Relaxed structures from a DFT study of these cases:
- Si on Ga's site with added H near the interface of amorphous Al2O3 on amorphous InGa3Zn2O8
- Si on Ga's site near the interface of amorphous Al2O3 on amorphous InGa3Zn2O8

They can include metastable forms and reference structures, such as a clean host or a free molecule. Learned potentials proposed many of the starting structures, and made any amorphous part.

A periodic cell (Al52Ga29In10O158SiZn20, net moment 1 μB), relaxed in HSE06:
270
Lattice="11 0 0 0 11 0 0 0 25.3497" pbc="T T T"
Ga 8.374 3.922 0.18
O 7.85 9.374 0.202
O 0.278 9.893 0.249
In 2.542 3.904 0.389
Zn 7.515 0.328 0.708
Zn 3.587 0.689 0.686
O 5.602 7.183 0.659
Ga 9.572 9.099 0.892
Ga 5.549 5.25 0.97
Ga 3.451 7.334 0.993
O 3.688 5.465 1.121
O 8.929 5.484 1.098
O 5.778 3.214 1.194
In 10.961 6.195 1.224
O 1.513 7.713 1.172
O 9.025 2.833 1.524
Zn 10.975 2.877 1.611
O 0.347 0.984 1.704
O 2.96 2.317 1.683
O 3.273 10.12 1.75
Zn 1.425 9.692 1.875
O 8.959 10.554 2.11
O 6.27 0.408 2.22
O 0.71 4.495 2.333
O 9.846 7.814 2.287
Ga 6.03 2.158 2.638
Zn 8.26 6.43 2.693
O 5.97 5.558 2.815
O 3.925 7.806 2.775
Ga 10.268 0.404 3.093
O 7.226 8.011 3.113
Zn 8.78 3.656 3.2
Ga 5.594 7.327 3.427
Ga 2.807 2.054 3.474
Ga 3.824 9.895 3.467
In 7.259 10.023 3.459
O 0.347 9.861 3.57
O 4.631 2.612 3.879
O 7.291 2.561 3.915
Zn 4.721 4.653 3.93
O 0.883 6.762 3.891
Ga 10.645 8.115 3.937
O 2.863 0.386 4.148
Ga 1.193 4.849 4.073
O 9.977 1.867 4.23
O 8.775 5.254 4.191
Zn 2.739 7.157 4.289
O 5.394 9.702 4.385
O 1.706 2.973 4.584
O 3.03 5.239 4.65
O 8.581 10.725 4.919
O 2.915 8.932 5.017
Zn 1.56 10.365 5.103
Ga 8.266 1.563 5.166
O 5.116 7.206 5.248
Ga 5.424 2.539 5.595
O 9.943 8.081 5.605
O 5.9 4.34 5.667
Zn 10.737 2.863 5.825
O 0.438 4.725 5.808
O 6.58 1.2 6.04
In 7.887 4.908 6.032
Ga 4.546 8.848 5.996
O 8.738 2.882 6.471
In 2.377 3.944 6.524
Zn 10.661 6.392 6.522
Zn 4.823 5.861 6.569
In 9.069 9.652 6.685
O 0.531 10.365 6.687
O 4.01 2.535 6.776
O 4.472 10.463 6.977
O 7.045 9.26 7.24
Ga 6.235 10.899 7.324
O 9.053 5.817 7.398
O 0.957 2.503 7.457
O 1.183 7.156 7.46
Zn 1.523 0.636 7.766
O 3.469 5.184 7.757
Ga 0.771 8.848 7.798
O 6.202 6.062 7.921
O 4.15 8.088 7.855
O 8.883 0.337 8.063
Ga 4.423 2.023 8.485
In 8.048 2.256 8.488
O 10.032 8.963 8.529
Zn 2.711 6.753 8.649
O 6.106 1.24 8.663
Ga 3.819 9.845 8.678
In 6.156 7.962 8.791
O 3.156 0.809 8.934
O 1.981 9.63 8.896
Zn 8.787 5.11 9.14
Ga 0.397 2.762 9.231
Ga 5.538 4.906 9.205
O 7.16 4.001 9.282
O 9.679 3.264 9.508
O 4.492 3.397 9.711
O 5.422 9.778 9.651
O 0.266 0.919 9.764
Ga 9.621 10.942 9.757
O 1.612 4.008 9.901
Ga 9.398 7.993 9.956
O 7.654 7.529 10.134
O 4.808 6.328 10.297
Zn 1.929 0.098 10.4
O 9.878 6.269 10.384
Zn 6.314 0.283 10.539
O 1.904 6.962 10.543
O 8.23 1.01 10.554
Ga 3.093 3.461 10.885
O 9.815 9.505 11.043
In 0.585 5.439 11.133
O 2.963 9.802 11.354
O 2.519 1.858 11.607
In 9.14 2.569 11.659
Zn 7.93 6.27 11.715
Ga 2.199 8.244 11.825
Si 4.577 6.32 11.91
O 10.96 3.537 11.996
O 5.368 1.005 12.09
O 3.805 4.806 12.103
O 8.242 4.433 12.204
Zn 3.719 0.148 12.529
O 6.041 6.686 12.542
Ga 1.124 1.567 12.848
O 3.621 7.358 12.814
O 10.346 1.099 12.872
Ga 9.883 9.084 12.864
O 8.519 7.788 12.981
O 0.685 8.311 13.01
O 0.595 5.641 13.261
Ga 6.241 1.819 13.44
O 2.026 0.089 13.532
Ga 6.807 8.172 13.604
O 8.077 2.077 13.65
O 6.049 3.622 13.737
Al 0.067 4.045 13.705
Zn 4.199 4.099 13.841
O 6.603 9.965 13.804
Al 7.863 4.055 13.877
O 1.327 2.882 14.089
Al 0.726 7.037 14.269
O 9.745 9.99 14.453
Ga 9.491 0.922 14.6
O 9.579 4.017 14.64
O 7.545 5.58 14.831
Al 3.813 7.462 14.89
O 5.567 1.312 15.141
O 4.272 5.682 15.053
O 5.817 7.579 15.113
O 3.435 9.266 15.057
O 2.157 6.739 15.185
Al 2.071 10.46 15.15
Al 6.536 10.797 15.329
O 10.387 7.255 15.358
O 3.364 3.404 15.515
Al 5.938 5.755 15.67
Al 8.83 6.459 15.763
O 8.12 0.339 15.926
O 10.598 1.889 15.906
Al 1.49 2.497 15.859
Al 2.603 5.096 15.89
O 2.345 0.951 16.043
Al 10.014 8.974 15.968
O 0.747 9.63 16.03
O 0.92 4.271 16.132
O 8.326 8.183 16.095
Al 4.863 2.658 16.187
Al 9.895 3.541 16.421
O 5.89 4.092 16.514
O 5.807 9.762 16.527
Al 4.138 9.348 16.721
Al 6.674 8.19 16.772
O 8.187 2.839 16.969
O 9.064 5.153 16.962
O 4.086 7.63 16.963
O 6.757 6.358 17.204
Al 7.41 4.377 17.396
Al 8.071 1.178 17.493
O 2.733 5.308 17.622
O 2.971 10.184 17.607
O 4.416 1.912 17.672
O 1.657 2.516 17.808
Al 1.227 9.609 17.765
Al 2.787 1.008 17.924
O 10.29 9.101 18.08
O 10.42 3.446 18.227
Al 1.279 4.335 18.229
Al 2.965 6.973 18.158
O 1.504 7.947 18.229
O 6.646 0.582 18.341
O 9.486 0.801 18.48
O 6.961 8.512 18.492
O 1.005 0.184 18.589
Al 0.045 1.79 18.556
O 0.224 5.728 18.562
Al 9.585 5.047 18.963
Al 7.36 6.807 18.962
Al 10.861 7.419 18.953
O 7.617 4.764 19.105
O 9.105 6.851 19.09
Al 5.246 1.515 19.219
Al 9.583 10.239 19.336
Al 6.486 10.026 19.431
O 4.811 9.335 19.616
O 3.508 0.898 19.667
O 3.577 6.8 19.777
O 1.971 4.251 20.024
O 6.068 2.88 20.129
O 6.063 6.418 20.105
O 8.095 10.096 20.221
O 0.584 1.872 20.265
Al 1.101 0.13 20.481
Al 6.234 4.672 20.531
O 5.822 0.432 20.629
Al 5.011 7.821 20.628
O 2.204 9.719 20.579
O 9.894 4.689 20.681
O 0.297 7.474 20.668
Al 3.881 10.432 20.68
Al 3.039 5.476 20.789
O 10.56 10.296 20.765
Al 1.418 3.044 21.209
O 4.459 4.569 21.363
Al 6.675 1.79 21.484
Al 0.163 5.808 21.538
Al 1.834 8.135 21.525
O 6.372 8.627 21.524
O 1.925 6.249 21.911
O 3.702 8.229 21.871
Al 7.726 9.589 21.882
O 8.346 2.34 21.958
O 7.277 4.864 22.029
Al 8.957 4.2 22.128
O 2.778 2.432 22.227
O 1.115 0.368 22.276
O 0.555 4.002 22.377
O 4.015 10.933 22.476
Al 4.223 3.365 22.638
Al 10.732 10.16 22.585
O 9.2 9.053 22.711
O 7.208 0.11 22.838
O 5.71 2.431 22.834
O 9.891 6.024 22.765
Al 2.579 0.817 23.034
O 0.914 8.804 23.026
Al 6.654 5.767 23.429
O 5.094 6.409 23.354
Al 8.543 1.376 23.459
Al 9.34 7.465 23.531
Al 4.294 7.918 23.474
Al 5.473 10.826 23.516
O 10.038 0.478 23.855
O 9.344 3.743 23.905
Al 0.108 3.971 24.042
O 7.662 7.116 24.004
O 5.477 9.152 24.101
O 4.109 3.476 24.395
O 2.974 8.021 24.635
O 2.171 0.547 24.688
O 7.577 1.92 24.849
Al 5.765 2.603 24.762
O 6.692 4.586 24.81
Al 1.137 8.382 24.772
O 5.182 0.865 24.912
O 0.596 2.591 25.028
O 0.97 5.15 25.007
O 10.345 7.704 24.973
Al 6.655 8.195 25.029
Al 0.454 0.748 25.193

A periodic cell (Al52Ga29HIn10O158SiZn20, charge +2), relaxed in r2SCAN:
271
Lattice="11 0 0 0 11 0 0 0 25.3497" pbc="T T T"
Ga 8.384 3.834 0.174
O 7.856 9.362 0.244
O 0.31 9.883 0.28
In 2.556 3.891 0.42
Zn 7.527 0.328 0.68
Zn 3.634 0.639 0.691
O 5.641 7.164 0.744
Ga 9.601 9.08 0.888
Ga 5.577 5.217 1
Ga 3.477 7.317 1.033
O 8.96 5.398 1.094
O 5.817 3.188 1.225
O 3.714 5.441 1.192
In 10.979 6.173 1.188
O 1.538 7.694 1.204
O 9.06 2.718 1.508
Zn 0.001 2.856 1.62
O 0.428 0.973 1.748
O 3.019 2.272 1.681
O 3.326 10.061 1.752
Zn 1.472 9.653 1.895
O 9.006 10.528 2.118
O 6.292 0.371 2.205
O 0.77 4.473 2.299
O 9.857 7.77 2.28
Ga 6.033 2.111 2.658
Zn 8.289 6.352 2.656
O 3.96 7.769 2.843
O 6.004 5.48 2.873
Ga 10.323 0.361 3.096
Zn 8.802 3.531 3.165
O 7.292 7.908 3.204
In 7.303 9.95 3.384
Ga 2.798 1.977 3.451
Ga 5.636 7.248 3.477
Ga 3.876 9.813 3.477
O 0.385 9.811 3.594
O 4.624 2.553 3.901
Zn 4.698 4.582 3.914
O 0.928 6.75 3.922
Ga 10.661 8.071 3.923
O 7.29 2.5 3.967
Ga 1.185 4.845 4.044
O 8.873 5.143 4.125
O 2.909 0.319 4.156
O 9.947 1.789 4.243
Zn 2.782 7.128 4.373
O 5.464 9.665 4.385
O 1.675 2.909 4.548
O 3.029 5.183 4.656
O 8.556 10.631 4.936
O 3.014 8.882 5.115
Zn 1.631 10.278 5.107
Ga 8.245 1.456 5.21
O 5.184 7.132 5.32
Ga 5.406 2.428 5.611
O 9.926 7.996 5.588
Zn 10.751 2.807 5.725
O 5.907 4.238 5.719
O 0.405 4.686 5.775
In 7.926 4.741 5.903
Ga 4.74 8.848 6.021
O 6.586 1.147 6.144
In 2.363 3.881 6.447
O 8.763 2.782 6.507
Zn 10.557 6.295 6.51
Zn 4.935 5.747 6.618
In 8.886 9.449 6.629
O 0.549 10.375 6.655
O 3.95 2.445 6.755
O 4.533 10.442 7.032
O 6.876 9.068 7.171
O 8.907 5.762 7.339
O 0.909 2.474 7.38
O 1.045 7.16 7.408
Ga 6.323 10.844 7.502
Zn 1.547 0.657 7.637
O 3.44 5.1 7.702
Ga 0.698 8.877 7.755
O 4.175 8.05 7.913
O 8.479 0.176 8.029
O 6.061 5.966 8.166
Zn 2.723 6.785 8.151
Ga 4.334 1.947 8.467
In 7.952 2.265 8.501
O 9.953 9.024 8.496
O 6.019 1.266 8.748
Ga 3.793 9.794 8.678
O 3.059 0.709 8.884
In 6.152 7.895 8.902
O 1.958 9.412 8.952
Ga 0.243 2.685 9.109
Zn 8.541 5.282 9.167
Ga 5.452 4.765 9.419
O 9.582 3.244 9.525
O 7.096 3.932 9.455
O 0.125 0.814 9.558
O 5.472 9.78 9.617
Ga 9.483 10.86 9.652
O 4.312 3.283 9.752
O 1.428 3.895 9.862
O 10.184 6.272 10.015
O 7.817 7.254 9.995
Ga 9.515 7.948 9.966
Zn 1.761 10.951 10.296
O 8.168 0.975 10.526
Zn 6.247 0.303 10.596
O 4.757 6.035 10.63
Ga 2.836 3.213 10.833
O 2.127 6.721 10.894
O 9.837 9.496 10.998
In 0.389 5.226 11.208
O 2.985 9.773 11.29
O 2.286 1.605 11.475
In 9.048 2.573 11.638
Si 3.492 6.11 11.606
Zn 7.768 6.465 11.884
Ga 2.171 8.363 11.991
O 5.243 1.048 12.083
O 3.164 4.574 12.144
O 10.881 3.4 12.153
O 8.277 4.63 12.155
O 6.261 7.731 12.232
H 5.32 7.553 12.323
Zn 3.597 0.194 12.496
O 10.202 0.867 12.802
Ga 0.946 1.441 12.809
O 3.599 7.252 12.829
Ga 9.934 9.303 12.881
O 0.656 8.343 13.034
O 8.66 7.937 13.061
O 0.493 5.629 13.263
Ga 6.196 1.822 13.424
O 6.014 3.679 13.542
O 1.916 10.963 13.48
O 8.037 2.15 13.578
Ga 6.997 8.533 13.734
Zn 4.192 4.127 13.767
Al 7.849 4.127 13.802
Al 0.141 4.02 13.926
O 6.734 10.312 13.879
O 1.362 2.709 14.011
Al 0.661 7.029 14.277
Ga 9.441 0.927 14.635
O 9.503 4.005 14.637
O 9.762 10.035 14.559
O 7.516 5.658 14.744
Al 3.821 7.479 14.866
O 4.285 5.708 14.981
O 3.445 9.283 15.013
O 2.148 6.772 15.124
O 5.831 7.672 15.054
Al 2.06 10.453 15.137
O 5.549 1.453 15.169
O 10.393 7.266 15.431
O 3.334 3.447 15.477
Al 6.518 10.979 15.463
Al 5.938 5.834 15.625
Al 8.806 6.499 15.73
Al 1.52 2.495 15.796
O 0.871 4.306 15.756
Al 2.559 5.125 15.81
O 10.577 1.919 15.882
O 8.127 0.442 16
O 2.368 0.949 16.015
O 8.299 8.239 16.045
Al 10.034 8.989 16.041
O 0.783 9.617 16.049
Al 4.823 2.756 16.204
Al 9.813 3.552 16.408
O 5.885 4.167 16.459
O 5.79 9.814 16.53
Al 4.13 9.358 16.693
Al 6.671 8.245 16.766
O 9.032 5.192 16.935
O 4.071 7.63 16.921
O 8.151 2.891 17.026
O 6.75 6.412 17.178
Al 7.374 4.444 17.398
Al 8.071 1.246 17.575
O 2.65 5.311 17.551
O 3.001 10.203 17.615
O 4.399 1.989 17.685
O 1.653 2.59 17.729
Al 1.261 9.633 17.778
Al 2.791 1.036 17.907
Al 2.952 6.968 18.133
O 10.283 9.138 18.07
O 10.44 3.487 18.181
O 1.506 7.965 18.236
O 6.62 0.617 18.341
Al 1.311 4.345 18.357
O 9.492 0.844 18.524
Al 0.05 1.821 18.534
O 6.974 8.56 18.483
O 1.03 0.232 18.559
O 0.238 5.74 18.578
Al 9.579 5.077 18.955
Al 7.365 6.854 18.964
Al 10.87 7.441 18.962
O 7.614 4.816 19.104
O 9.114 6.887 19.074
Al 5.23 1.568 19.23
Al 6.481 10.064 19.433
Al 9.576 10.259 19.352
O 4.818 9.352 19.629
O 3.495 0.937 19.665
O 3.582 6.788 19.744
O 6.079 2.914 20.132
O 2.026 4.245 20.051
O 6.071 6.455 20.11
O 0.613 1.911 20.235
O 8.087 10.12 20.236
Al 1.121 0.161 20.473
Al 6.248 4.707 20.545
O 5.807 0.463 20.632
Al 5.015 7.843 20.634
O 2.221 9.739 20.577
O 9.903 4.702 20.667
O 0.294 7.498 20.68
Al 3.898 10.473 20.678
Al 3.066 5.504 20.819
O 10.581 10.316 20.76
Al 1.45 3.033 21.239
O 4.485 4.604 21.393
Al 6.681 1.81 21.49
Al 0.163 5.821 21.546
Al 1.841 8.153 21.532
O 6.367 8.636 21.566
O 8.364 2.338 21.944
O 1.92 6.256 21.917
O 3.705 8.189 21.88
Al 7.737 9.591 21.899
O 7.298 4.875 22.038
Al 8.977 4.198 22.125
O 1.13 0.41 22.27
O 2.812 2.44 22.252
O 0.558 3.995 22.374
O 4.032 10.92 22.487
Al 10.752 10.175 22.586
Al 4.244 3.394 22.668
O 9.221 9.052 22.715
O 5.729 2.454 22.848
O 9.89 6.01 22.776
O 7.224 0.11 22.855
Al 2.605 0.816 23.049
O 0.946 8.831 23.038
O 5.108 6.388 23.431
Al 8.578 1.386 23.455
Al 6.676 5.753 23.456
Al 9.346 7.46 23.535
Al 4.303 7.899 23.489
Al 5.493 10.797 23.529
O 10.064 0.471 23.875
O 9.369 3.697 23.901
Al 0.133 3.948 24.045
O 7.679 7.106 24.041
O 5.48 9.13 24.139
O 4.13 3.479 24.43
O 2.203 0.515 24.704
O 2.993 7.998 24.662
O 7.599 1.929 24.848
Al 5.78 2.601 24.771
O 6.709 4.557 24.827
Al 1.171 8.379 24.78
O 5.219 0.852 24.921
O 0.631 2.576 25.049
O 1.002 5.149 24.982
O 10.369 7.697 24.972
Al 6.661 8.175 25.064
Al 0.492 0.73 25.215

A periodic cell (Al52Ga29HIn10O158SiZn20, charge +2), relaxed in r2SCAN:
271
Lattice="11 0 0 0 11 0 0 0 25.3497" pbc="T T T"
Ga 8.367 3.852 0.179
O 7.838 9.373 0.234
O 0.284 9.894 0.274
In 2.536 3.903 0.413
Zn 7.499 0.33 0.685
Zn 3.61 0.667 0.681
O 5.623 7.18 0.747
Ga 9.577 9.097 0.89
Ga 5.559 5.233 0.982
Ga 3.451 7.327 1.023
O 8.937 5.414 1.122
O 5.791 3.203 1.214
O 3.695 5.454 1.192
In 10.96 6.186 1.203
O 1.516 7.712 1.207
O 9.031 2.752 1.532
Zn 10.975 2.867 1.629
O 0.395 0.981 1.742
O 2.991 2.29 1.681
O 3.29 10.097 1.748
Zn 1.438 9.681 1.89
O 8.972 10.547 2.118
O 6.262 0.386 2.212
O 0.745 4.482 2.314
O 9.836 7.793 2.289
Ga 6.022 2.132 2.645
Zn 8.27 6.398 2.673
O 3.935 7.799 2.824
O 5.992 5.503 2.853
Ga 10.286 0.386 3.095
Zn 8.762 3.631 3.157
O 7.261 7.952 3.196
Ga 5.612 7.271 3.44
In 7.271 9.986 3.416
Ga 2.783 2.002 3.453
Ga 3.844 9.856 3.464
O 0.354 9.835 3.592
O 7.279 2.543 3.943
O 4.61 2.579 3.887
Zn 4.678 4.607 3.883
O 0.898 6.75 3.916
Ga 10.646 8.089 3.93
Ga 1.177 4.847 4.059
O 2.874 0.347 4.166
O 9.963 1.831 4.244
O 8.838 5.209 4.17
Zn 2.751 7.141 4.324
O 5.414 9.713 4.399
O 1.681 2.937 4.566
O 3.026 5.208 4.667
O 8.565 10.69 4.921
O 2.941 8.898 5.083
Zn 1.579 10.317 5.106
Ga 8.259 1.525 5.179
O 5.156 7.173 5.285
Ga 5.414 2.487 5.587
O 9.959 8.038 5.616
O 5.9 4.287 5.686
Zn 10.738 2.842 5.753
O 0.419 4.708 5.803
In 7.903 4.823 5.97
Ga 4.624 8.851 5.987
O 6.59 1.189 6.096
O 8.748 2.842 6.495
In 2.374 3.89 6.469
Zn 10.582 6.328 6.522
Zn 4.887 5.784 6.563
In 9.018 9.583 6.643
O 0.533 10.357 6.687
O 3.979 2.464 6.759
O 4.514 10.428 7.029
O 6.996 9.172 7.182
O 0.92 2.475 7.392
O 8.953 5.798 7.393
Ga 6.291 10.872 7.377
O 1.072 7.126 7.492
Zn 1.537 0.647 7.677
O 3.481 5.1 7.731
Ga 0.727 8.85 7.791
O 4.173 8.05 7.867
O 8.672 0.274 8.017
O 6.113 5.985 8.052
Zn 2.746 6.763 8.283
Ga 4.368 1.947 8.467
In 7.975 2.261 8.5
O 9.987 9.017 8.526
O 6.048 1.209 8.711
Ga 3.818 9.783 8.709
In 6.207 7.92 8.758
O 3.089 0.717 8.886
O 1.983 9.437 8.961
Ga 0.272 2.712 9.126
Zn 8.622 5.202 9.19
Ga 5.441 4.814 9.319
O 7.085 3.952 9.377
O 9.601 3.265 9.526
O 0.181 0.853 9.611
O 4.361 3.293 9.737
O 5.448 9.7 9.689
Ga 9.54 10.894 9.677
O 1.465 3.933 9.85
Ga 9.463 7.983 9.984
O 7.738 7.394 10.065
O 10.065 6.28 10.174
Zn 1.811 10.988 10.323
O 8.184 0.984 10.523
O 4.718 6.122 10.492
Zn 6.271 0.266 10.569
Ga 2.884 3.252 10.82
O 2.139 6.756 10.852
O 9.853 9.524 11.017
In 0.442 5.257 11.214
O 2.993 9.788 11.304
O 2.342 1.651 11.491
Si 3.535 6.18 11.578
In 9.09 2.555 11.664
H 5.836 7.741 11.683
Zn 7.888 6.397 11.86
Ga 2.156 8.39 12.007
O 5.275 1.033 12.057
O 10.928 3.417 12.136
O 3.231 4.629 12.104
O 8.296 4.554 12.154
O 6.192 7.282 12.45
Zn 3.627 0.201 12.51
O 10.225 0.908 12.809
Ga 0.977 1.468 12.8
O 3.531 7.28 12.834
Ga 9.925 9.284 12.888
O 8.661 7.916 13.037
O 0.646 8.348 13.047
O 0.51 5.639 13.273
Ga 6.193 1.842 13.398
O 6.017 3.684 13.548
O 1.93 10.978 13.473
O 8.034 2.129 13.59
Ga 6.974 8.416 13.728
Al 7.855 4.11 13.812
Zn 4.194 4.153 13.754
O 6.694 10.195 13.831
Al 0.154 4.028 13.926
O 1.374 2.721 14.019
Al 0.669 7.034 14.295
O 9.756 10.039 14.55
Ga 9.446 0.933 14.633
O 9.515 3.988 14.632
O 7.526 5.651 14.745
Al 3.824 7.476 14.813
O 4.281 5.708 14.976
O 3.443 9.277 15.006
O 5.539 1.419 15.126
O 2.152 6.78 15.146
O 5.827 7.653 15.091
Al 2.06 10.453 15.131
O 10.385 7.265 15.435
Al 6.508 10.93 15.394
O 3.342 3.447 15.471
Al 5.936 5.822 15.624
Al 1.531 2.5 15.799
O 0.876 4.308 15.765
Al 2.57 5.129 15.817
Al 8.801 6.495 15.751
O 10.581 1.91 15.89
O 8.1 0.427 15.965
O 2.37 0.948 16.009
O 8.29 8.235 16.045
Al 10.024 8.99 16.037
O 0.776 9.618 16.039
Al 4.829 2.732 16.178
Al 9.816 3.542 16.408
O 5.888 4.149 16.446
O 5.786 9.815 16.52
Al 4.127 9.347 16.685
Al 6.653 8.236 16.765
O 9.034 5.177 16.937
O 4.085 7.628 16.944
O 8.15 2.877 17.014
O 6.76 6.392 17.178
Al 7.372 4.429 17.396
Al 8.056 1.225 17.545
O 2.654 5.306 17.56
O 2.997 10.197 17.605
O 4.405 1.975 17.666
O 1.655 2.585 17.727
Al 1.258 9.629 17.768
Al 2.792 1.03 17.898
Al 2.953 6.968 18.134
O 10.274 9.132 18.061
O 10.437 3.479 18.181
O 1.5 7.961 18.23
O 6.617 0.612 18.343
Al 1.309 4.34 18.354
O 9.481 0.828 18.501
Al 0.041 1.81 18.52
O 6.963 8.552 18.479
O 1.025 0.225 18.553
O 0.233 5.733 18.576
Al 9.574 5.069 18.952
Al 7.358 6.846 18.958
Al 10.865 7.436 18.953
O 7.609 4.803 19.103
O 9.108 6.88 19.065
Al 5.227 1.565 19.22
Al 9.561 10.25 19.343
Al 6.473 10.064 19.42
O 4.815 9.351 19.636
O 3.494 0.936 19.654
O 3.569 6.79 19.753
O 6.063 2.915 20.129
O 2.012 4.244 20.054
O 6.061 6.452 20.101
O 0.599 1.906 20.226
O 8.073 10.108 20.234
Al 1.107 0.158 20.465
Al 6.237 4.706 20.539
O 5.799 0.463 20.632
Al 5.005 7.84 20.636
O 2.213 9.743 20.576
O 9.891 4.704 20.669
O 0.286 7.5 20.673
Al 3.891 10.477 20.675
Al 3.051 5.503 20.82
O 10.567 10.313 20.752
Al 1.427 3.032 21.237
O 4.474 4.609 21.395
Al 6.666 1.815 21.487
Al 0.149 5.826 21.542
Al 1.829 8.155 21.529
O 6.355 8.617 21.584
O 1.905 6.256 21.92
O 3.691 8.191 21.881
Al 7.718 9.586 21.898
O 8.348 2.343 21.952
O 7.283 4.88 22.035
Al 8.963 4.203 22.127
O 2.794 2.442 22.247
O 1.111 0.411 22.264
O 0.538 3.994 22.378
O 4.016 10.925 22.486
Al 10.735 10.178 22.579
Al 4.226 3.394 22.663
O 9.206 9.058 22.715
O 5.713 2.457 22.846
O 9.88 6.022 22.773
O 7.207 0.109 22.857
Al 2.585 0.818 23.042
O 0.927 8.833 23.035
Al 6.662 5.763 23.449
O 5.091 6.394 23.446
Al 8.552 1.378 23.456
Al 9.332 7.468 23.536
Al 4.287 7.906 23.489
Al 5.475 10.803 23.529
O 10.047 0.48 23.87
O 9.349 3.726 23.91
Al 0.112 3.965 24.048
O 7.665 7.112 24.042
O 5.458 9.14 24.143
O 4.112 3.486 24.425
O 2.179 0.531 24.698
O 2.97 8.006 24.658
Al 5.765 2.609 24.766
O 6.696 4.569 24.823
Al 1.146 8.387 24.779
O 5.203 0.861 24.922
O 7.585 1.935 24.853
O 0.981 5.164 24.991
O 10.348 7.703 24.979
O 0.606 2.592 25.054
Al 6.644 8.184 25.06
Al 0.466 0.744 25.209
